Relaxed structures from a DFT study of interstitial H at the C core of the Lomer edge dislocation in SiC (F-43m)

They can include metastable forms and reference structures, such as a clean host or a free molecule. Learned potentials proposed many of the starting structures, and made any amorphous part.

The defect in the perfect supercell (C288HSi288, charge +1), relaxed in r2SCAN:
577
Lattice="16.0065 -15.0911 0 16.0065 15.0911 0 0 0 12.3218" pbc="T T T"
C 16.007 -13.205 0
Si 17.786 -12.576 0.001
C 12.451 -10.689 0
C 17.787 -10.69 0
Si 14.229 -10.06 0
Si 19.564 -10.061 0.001
C 8.893 -8.174 0
C 14.229 -8.175 0
C 19.566 -8.174 -0.001
Si 10.672 -7.545 0
Si 16.007 -7.546 0
Si 21.341 -7.545 0.002
C 10.671 -5.66 0
C 16.008 -5.66 0
C 21.342 -5.658 0
Si 7.114 -5.031 0
Si 12.45 -5.032 0
Si 17.784 -5.03 0
Si 23.111 -5.025 0.008
C 7.113 -3.144 0
C 12.45 -3.145 0
C 17.785 -3.144 0
C 23.118 -3.14 0.002
C 28.455 -3.143 0.002
Si 3.557 -2.515 0
Si 8.892 -2.517 0
Si 14.228 -2.518 0
Si 19.561 -2.514 0.001
Si 24.888 -2.494 0.014
C 3.556 -0.629 0
C 8.892 -0.63 0
C 14.228 -0.631 0.001
C 19.563 -0.628 0
C 24.896 -0.618 0.004
C 30.234 -0.629 0.001
Si 0.001 0.001 0.001
Si 5.335 -0.001 0
Si 10.671 -0.005 0.001
Si 16.007 -0.002 0
Si 21.34 0.004 0.001
Si 26.677 0.006 0.002
C 5.336 1.886 0
C 10.672 1.883 0.001
C 16.007 1.885 0.001
C 21.342 1.888 0
C 26.678 1.889 0
Si 7.114 2.512 0.001
Si 12.452 2.506 0.002
Si 17.786 2.514 0
Si 23.119 2.52 0.001
Si 28.457 2.518 0.001
C 7.116 4.401 0
C 12.454 4.396 0.005
C 17.786 4.401 0.001
C 23.12 4.404 0
Si 8.892 5.024 0.004
Si 14.234 5.024 0.002
Si 19.565 5.031 0
Si 24.9 5.032 0
C 8.896 6.915 0.003
C 14.232 6.913 0.003
C 19.564 6.917 0
Si 10.667 7.545 0.009
Si 16.012 7.543 0.002
Si 21.343 7.546 0
C 10.674 9.437 0.009
C 16.003 9.43 0
C 21.341 9.432 0
Si 12.453 10.067 0.01
Si 17.786 10.061 0
C 17.783 11.947 0
Si 14.23 12.579 0.003
Si 15.118 -12.575 1.541
C 15.118 -10.69 1.54
C 20.454 -10.69 1.54
Si 11.561 -10.059 1.541
Si 16.896 -10.061 1.54
C 11.561 -8.174 1.54
C 16.898 -8.175 1.54
C 22.233 -8.174 1.54
Si 8.004 -7.545 1.541
Si 13.34 -7.546 1.54
Si 18.674 -7.546 1.54
C 8.003 -5.659 1.541
C 13.339 -5.66 1.54
C 18.674 -5.659 1.54
C 24.009 -5.658 1.542
Si 9.782 -5.031 1.541
Si 15.117 -5.032 1.54
Si 20.449 -5.029 1.542
C 4.445 -3.144 1.54
C 9.781 -3.145 1.541
C 15.117 -3.145 1.54
C 20.451 -3.143 1.541
C 25.786 -3.14 1.542
Si 6.225 -2.516 1.54
Si 11.56 -2.518 1.541
Si 16.895 -2.516 1.54
Si 22.225 -2.51 1.543
Si 27.566 -2.509 1.544
C 0.889 -0.629 1.541
C 6.224 -0.629 1.54
C 11.561 -0.631 1.541
C 16.896 -0.63 1.54
C 22.23 -0.626 1.541
C 27.566 -0.627 1.541
Si 2.668 0 1.541
Si 8.003 -0.003 1.541
Si 13.339 -0.004 1.541
Si 18.673 0 1.54
Si 24.006 0.009 1.543
Si 29.346 0.003 1.541
C 2.668 1.886 1.541
C 8.004 1.885 1.54
C 13.34 1.884 1.542
C 18.674 1.887 1.54
C 24.009 1.891 1.541
C 29.346 1.887 1.541
Si 4.446 2.514 1.541
Si 9.782 2.51 1.541
Si 15.119 2.512 1.541
Si 20.452 2.517 1.54
Si 25.788 2.519 1.541
C 9.783 4.4 1.541
C 15.119 4.4 1.542
C 20.453 4.403 1.54
C 25.789 4.403 1.541
Si 6.224 5.029 1.541
Si 11.561 5.026 1.542
Si 16.899 5.029 1.541
Si 22.232 5.033 1.54
C 11.562 6.918 1.539
C 16.897 6.916 1.541
C 22.231 6.918 1.54
Si 8.001 7.545 1.544
Si 13.342 7.545 1.542
Si 18.677 7.546 1.541
C 13.34 9.431 1.542
C 18.672 9.432 1.54
Si 15.12 10.062 1.542
Si 20.453 10.061 1.54
C 15.117 11.947 1.541
Si 16.897 12.577 1.541
Si 25.783 -5.024 1.553
C 16.007 -13.205 3.081
Si 17.786 -12.576 3.081
C 12.45 -10.689 3.081
C 17.786 -10.69 3.081
Si 14.229 -10.06 3.081
Si 19.563 -10.062 3.081
C 8.893 -8.174 3.081
C 14.229 -8.175 3.081
C 19.565 -8.175 3.081
Si 10.672 -7.545 3.081
Si 16.007 -7.546 3.081
Si 21.34 -7.545 3.081
C 10.671 -5.66 3.081
C 16.007 -5.66 3.081
C 21.341 -5.659 3.081
Si 7.114 -5.03 3.081
Si 12.45 -5.032 3.081
Si 17.783 -5.03 3.081
Si 23.115 -5.027 3.081
C 7.113 -3.144 3.081
C 12.45 -3.145 3.081
C 17.784 -3.144 3.081
C 23.119 -3.142 3.081
C 28.456 -3.143 3.081
Si 3.558 -2.515 3.081
Si 8.892 -2.517 3.081
Si 14.228 -2.518 3.081
Si 19.56 -2.514 3.081
Si 24.894 -2.507 3.081
C 3.557 -0.629 3.081
C 8.892 -0.63 3.081
C 14.229 -0.631 3.081
C 19.563 -0.628 3.081
C 24.897 -0.624 3.081
C 30.234 -0.628 3.081
Si 0.001 0.001 3.081
Si 5.335 -0.001 3.081
Si 10.671 -0.004 3.081
Si 16.007 -0.002 3.081
Si 21.339 0.004 3.081
Si 26.676 0.005 3.081
C 5.336 1.886 3.081
C 10.672 1.885 3.081
C 16.008 1.885 3.081
C 21.341 1.889 3.081
C 26.678 1.888 3.081
Si 7.114 2.513 3.081
Si 12.45 2.511 3.08
Si 17.786 2.514 3.081
Si 23.119 2.521 3.081
Si 28.457 2.517 3.081
C 7.115 4.401 3.081
C 12.451 4.401 3.08
C 17.786 4.401 3.081
C 23.12 4.405 3.081
Si 8.892 5.027 3.081
Si 14.231 5.028 3.08
Si 19.565 5.031 3.081
Si 24.9 5.033 3.081
C 8.894 6.916 3.08
C 14.229 6.916 3.08
C 19.564 6.917 3.081
Si 10.671 7.545 3.08
Si 16.01 7.545 3.081
Si 21.343 7.547 3.081
C 10.672 9.432 3.081
C 16.006 9.432 3.081
C 21.341 9.432 3.081
Si 12.451 10.064 3.081
Si 17.787 10.062 3.081
C 17.784 11.947 3.081
Si 14.229 12.579 3.081
Si 15.118 -12.575 4.621
C 15.118 -10.69 4.621
C 20.454 -10.69 4.621
Si 11.561 -10.059 4.621
Si 16.896 -10.061 4.621
C 11.561 -8.174 4.621
C 16.897 -8.175 4.621
C 22.233 -8.174 4.621
Si 8.004 -7.545 4.621
Si 13.34 -7.546 4.621
Si 18.674 -7.546 4.621
C 8.003 -5.659 4.621
C 13.339 -5.66 4.621
C 18.674 -5.659 4.621
C 24.009 -5.658 4.62
Si 9.782 -5.031 4.621
Si 15.117 -5.032 4.621
Si 20.449 -5.029 4.62
Si 25.783 -5.024 4.609
C 4.445 -3.144 4.621
C 9.781 -3.145 4.621
C 15.117 -3.145 4.621
C 20.451 -3.143 4.621
C 25.786 -3.14 4.619
Si 6.225 -2.516 4.621
Si 11.56 -2.518 4.621
Si 16.895 -2.516 4.621
Si 22.225 -2.51 4.619
Si 27.566 -2.51 4.618
C 0.889 -0.629 4.621
C 6.224 -0.629 4.621
C 11.561 -0.631 4.621
C 16.896 -0.63 4.621
C 22.23 -0.626 4.62
C 27.566 -0.627 4.621
Si 2.668 0 4.621
Si 8.003 -0.003 4.621
Si 13.339 -0.004 4.62
Si 18.673 0 4.621
Si 24.006 0.009 4.619
Si 29.346 0.003 4.62
C 2.668 1.886 4.621
C 8.004 1.885 4.621
C 13.34 1.883 4.619
C 18.674 1.887 4.621
C 24.009 1.891 4.62
C 29.346 1.887 4.621
Si 4.446 2.514 4.621
Si 9.782 2.51 4.62
Si 15.119 2.512 4.62
Si 20.452 2.517 4.621
Si 25.788 2.519 4.621
C 9.783 4.4 4.62
C 15.119 4.4 4.62
C 20.453 4.403 4.621
C 25.789 4.403 4.621
Si 6.224 5.029 4.62
Si 11.561 5.026 4.618
Si 16.899 5.029 4.62
Si 22.232 5.033 4.621
C 11.562 6.917 4.62
C 16.897 6.916 4.62
C 22.231 6.918 4.621
Si 8.001 7.545 4.617
Si 13.342 7.544 4.619
Si 18.677 7.546 4.621
C 13.339 9.431 4.621
C 18.672 9.432 4.622
Si 15.12 10.062 4.62
Si 20.453 10.061 4.622
C 15.117 11.947 4.621
Si 16.897 12.577 4.621
Si 24.889 -2.495 6.148
C 16.007 -13.205 6.161
Si 17.786 -12.576 6.161
C 12.451 -10.689 6.161
C 17.787 -10.69 6.161
Si 14.229 -10.06 6.161
Si 19.564 -10.062 6.161
C 8.893 -8.174 6.161
C 14.229 -8.175 6.161
C 19.566 -8.174 6.162
Si 10.672 -7.545 6.161
Si 16.007 -7.546 6.161
Si 21.341 -7.545 6.16
C 10.671 -5.66 6.161
C 16.008 -5.66 6.161
C 21.341 -5.659 6.161
Si 7.114 -5.031 6.161
Si 12.45 -5.032 6.161
Si 17.784 -5.03 6.161
Si 23.111 -5.025 6.153
C 7.113 -3.144 6.161
C 12.45 -3.145 6.161
C 17.785 -3.144 6.161
C 23.118 -3.14 6.16
C 28.455 -3.143 6.16
Si 3.557 -2.515 6.161
Si 8.892 -2.517 6.161
Si 14.228 -2.518 6.161
Si 19.561 -2.514 6.161
C 3.556 -0.629 6.161
C 8.892 -0.63 6.161
C 14.228 -0.631 6.161
C 19.563 -0.628 6.161
C 24.896 -0.619 6.158
C 30.234 -0.629 6.161
Si 0.001 0.001 6.161
Si 5.335 -0.001 6.161
Si 10.671 -0.005 6.161
Si 16.006 -0.002 6.161
Si 21.34 0.004 6.161
Si 26.677 0.006 6.16
C 5.336 1.886 6.161
C 10.672 1.883 6.16
C 16.007 1.885 6.161
C 21.342 1.888 6.161
C 26.678 1.888 6.161
Si 7.113 2.512 6.16
Si 12.452 2.505 6.158
Si 17.786 2.514 6.161
Si 23.119 2.52 6.161
Si 28.457 2.517 6.161
C 7.115 4.401 6.161
C 12.454 4.395 6.155
C 17.786 4.401 6.161
C 23.12 4.404 6.161
Si 8.892 5.024 6.157
Si 14.234 5.024 6.159
Si 19.565 5.031 6.161
Si 24.9 5.032 6.161
C 8.896 6.915 6.158
C 14.232 6.913 6.158
C 19.564 6.917 6.161
Si 10.667 7.544 6.15
Si 16.012 7.543 6.16
Si 21.343 7.546 6.161
C 10.673 9.436 6.152
C 16.002 9.43 6.163
C 21.341 9.432 6.161
Si 12.452 10.066 6.153
Si 17.785 10.061 6.162
C 17.783 11.947 6.162
Si 14.23 12.579 6.159
Si 25.766 -4.969 7.626
Si 15.118 -12.575 7.701
C 15.119 -10.69 7.702
C 20.455 -10.689 7.702
Si 11.561 -10.059 7.702
Si 16.897 -10.061 7.702
C 11.561 -8.174 7.702
C 16.898 -8.175 7.702
C 22.237 -8.173 7.702
Si 8.004 -7.545 7.702
Si 13.339 -7.546 7.702
Si 18.675 -7.545 7.702
C 8.003 -5.659 7.702
C 13.339 -5.66 7.702
C 18.676 -5.659 7.702
C 24.016 -5.653 7.698
Si 9.782 -5.031 7.701
Si 15.117 -5.031 7.702
Si 20.45 -5.028 7.701
C 4.445 -3.144 7.702
C 9.781 -3.145 7.701
C 15.117 -3.145 7.701
C 20.453 -3.143 7.702
C 25.783 -3.117 7.692
Si 6.224 -2.517 7.702
Si 11.56 -2.518 7.701
Si 16.895 -2.516 7.701
Si 22.226 -2.509 7.699
Si 27.567 -2.506 7.694
C 0.887 -0.63 7.702
C 6.224 -0.63 7.702
C 11.56 -0.631 7.701
C 16.896 -0.629 7.701
C 22.231 -0.626 7.701
C 27.567 -0.627 7.702
Si 2.668 -0.001 7.702
Si 8.003 -0.004 7.701
Si 13.339 -0.005 7.701
Si 18.673 0 7.701
Si 24.006 0.008 7.7
Si 29.346 0.003 7.7
C 2.668 1.886 7.702
C 8.003 1.885 7.701
C 13.34 1.883 7.7
C 18.674 1.886 7.701
C 24.009 1.891 7.701
C 29.346 1.886 7.702
Si 4.446 2.514 7.701
Si 9.782 2.505 7.7
Si 15.119 2.51 7.701
Si 20.452 2.517 7.701
Si 25.788 2.519 7.701
C 9.784 4.397 7.699
C 15.119 4.399 7.7
C 20.453 4.403 7.701
C 25.789 4.403 7.702
Si 6.225 5.028 7.7
Si 11.568 5.001 7.692
Si 16.899 5.028 7.701
Si 22.232 5.032 7.701
C 11.577 6.902 7.684
C 16.897 6.915 7.701
C 22.231 6.918 7.702
Si 8.003 7.541 7.688
Si 13.358 7.535 7.696
Si 18.677 7.545 7.701
C 13.324 9.423 7.703
C 18.672 9.431 7.702
Si 15.12 10.061 7.702
Si 20.453 10.061 7.702
C 15.111 11.944 7.702
Si 16.896 12.576 7.702
C 16.005 -13.208 9.242
Si 17.785 -12.577 9.242
C 12.451 -10.689 9.242
C 17.786 -10.69 9.242
Si 14.229 -10.06 9.242
Si 19.564 -10.061 9.242
C 8.893 -8.174 9.242
C 14.229 -8.175 9.242
C 19.568 -8.174 9.242
Si 10.672 -7.545 9.242
Si 16.007 -7.546 9.242
Si 21.343 -7.544 9.241
C 10.671 -5.66 9.242
C 16.008 -5.66 9.242
C 21.346 -5.657 9.242
Si 7.114 -5.031 9.242
Si 12.45 -5.032 9.242
Si 17.784 -5.03 9.242
Si 23.114 -5.018 9.242
C 28.434 -3.166 9.242
C 7.113 -3.144 9.242
C 12.45 -3.145 9.242
C 17.785 -3.144 9.242
C 23.12 -3.138 9.242
Si 3.557 -2.516 9.242
Si 8.892 -2.518 9.242
Si 14.228 -2.518 9.242
Si 19.561 -2.513 9.242
Si 24.889 -2.498 9.241
C 3.556 -0.629 9.242
C 8.892 -0.63 9.242
C 14.228 -0.631 9.242
C 19.563 -0.628 9.242
C 24.898 -0.621 9.242
C 30.228 -0.636 9.242
Si 5.335 -0.002 9.242
Si 10.671 -0.006 9.242
Si 16.006 -0.002 9.242
Si 21.34 0.004 9.242
Si 26.677 0.006 9.242
C 5.335 1.886 9.242
C 10.671 1.883 9.242
C 16.007 1.885 9.242
C 21.342 1.888 9.242
C 26.678 1.888 9.242
Si 7.113 2.509 9.242
Si 12.452 2.504 9.241
Si 17.786 2.514 9.242
Si 23.119 2.52 9.242
Si 28.457 2.518 9.242
C 7.115 4.401 9.242
C 12.452 4.395 9.241
C 17.786 4.401 9.242
C 23.12 4.404 9.242
Si 8.891 5.009 9.242
Si 14.234 5.022 9.241
Si 19.565 5.031 9.242
Si 24.899 5.032 9.242
C 8.91 6.913 9.241
C 14.232 6.912 9.241
C 19.564 6.917 9.242
Si 10.73 7.394 9.238
Si 16.014 7.542 9.242
Si 21.343 7.546 9.242
C 16.003 9.43 9.242
C 21.341 9.432 9.242
C 10.612 9.459 9.24
Si 12.478 10.05 9.245
Si 17.787 10.061 9.242
C 17.782 11.946 9.242
Si 14.226 12.57 9.242
Si 16.005 15.089 9.242
H 9.689 8.842 9.274
Si 15.118 -12.575 10.782
C 15.119 -10.69 10.782
C 20.455 -10.689 10.782
Si 11.561 -10.059 10.782
Si 16.897 -10.061 10.782
C 11.561 -8.174 10.782
C 16.898 -8.175 10.782
C 22.238 -8.172 10.78
Si 8.004 -7.545 10.782
Si 13.339 -7.546 10.782
Si 18.675 -7.545 10.782
C 8.003 -5.659 10.782
C 13.339 -5.66 10.782
C 18.676 -5.659 10.781
C 24.017 -5.652 10.785
Si 9.782 -5.031 10.782
Si 15.117 -5.031 10.782
Si 20.45 -5.028 10.782
C 4.445 -3.144 10.782
C 9.781 -3.145 10.782
C 15.117 -3.145 10.782
C 20.453 -3.143 10.782
C 25.783 -3.113 10.791
Si 6.224 -2.517 10.782
Si 11.56 -2.518 10.782
Si 16.895 -2.516 10.782
Si 22.226 -2.509 10.784
Si 27.568 -2.504 10.79
C 0.887 -0.63 10.782
C 6.224 -0.63 10.782
C 11.56 -0.631 10.782
C 16.896 -0.629 10.782
C 22.231 -0.626 10.782
C 27.567 -0.626 10.782
Si 2.668 0 10.782
Si 8.003 -0.004 10.782
Si 13.339 -0.005 10.782
Si 18.673 0 10.782
Si 24.006 0.008 10.783
Si 29.346 0.003 10.783
C 2.668 1.886 10.782
C 8.003 1.885 10.782
C 13.34 1.883 10.783
C 18.674 1.886 10.782
C 24.009 1.891 10.782
C 29.346 1.887 10.782
Si 4.446 2.514 10.782
Si 9.782 2.505 10.783
Si 15.119 2.51 10.782
Si 20.452 2.517 10.782
Si 25.788 2.519 10.782
C 9.784 4.397 10.783
C 15.119 4.399 10.782
C 20.453 4.403 10.782
C 25.789 4.403 10.782
Si 6.225 5.028 10.783
Si 11.567 5.002 10.79
Si 16.899 5.028 10.782
Si 22.232 5.032 10.782
C 11.576 6.903 10.796
C 16.897 6.915 10.782
C 22.231 6.918 10.782
Si 8.003 7.541 10.795
Si 13.357 7.535 10.787
Si 18.677 7.545 10.782
C 13.326 9.422 10.783
C 18.673 9.431 10.782
Si 15.121 10.06 10.782
Si 20.453 10.061 10.782
C 15.112 11.944 10.782
Si 16.896 12.576 10.782
Si 25.767 -4.963 10.861
